Relaxed surfaces of Ca2CrTc2O12 (P21)

Miller indices refer to the conventional cell with roughly a = 7.4 Å, b = 7.4 Å, c = 10.7 Å, beta = 90.2°. A slab's termination, or an adsorbate's site, needn't be the most stable one. Unless it was free, the lattice is the bulk crystal's, which may come from another functional.

A (001) slab (4 Ca, 2 Cr, 24 O and 4 Tc atoms), relaxed in r2SCAN with the first 22 atoms held:
34
Lattice="7.2393 0 0 0 7.3659 0 0 0 27.8445" pbc="T T F"
O 1.67 5.478 11.375
Ca 6.581 5.06 11.534
O 6.918 0.116 11.762
O 6.205 2.707 11.837
O 3.729 7.321 11.863
O 1.578 2.014 12.007
O 4.211 4.599 12.058
Tc 3.036 5.838 12.327
Cr 0.051 1.565 12.407
O 6.678 5.158 13.814
O 3.989 2.189 13.875
O 7.155 1.475 14.031
O 2.605 5.872 13.969
Cr 6.543 5.248 15.437
Tc 3.558 2.155 15.518
O 2.383 0.916 15.786
O 5.017 5.697 15.838
O 2.865 3.638 15.982
O 0.389 6.39 16.008
O 6.916 3.799 16.083
Ca 0.013 1.377 16.31
O 4.924 1.795 16.469
O 5.128 7.158 7.219
O 2.972 6.46 8.777
Tc 4.555 7.051 8.793
O 4.551 1.275 9.52
O 5.535 5.924 9.7
Ca 3.923 2.228 11.491
Ca 2.671 5.911 16.354
O 1.059 2.241 18.145
O 2.043 4.958 18.325
O 3.622 2.777 19.067
Tc 2.039 3.368 19.052
O 1.466 3.475 20.625
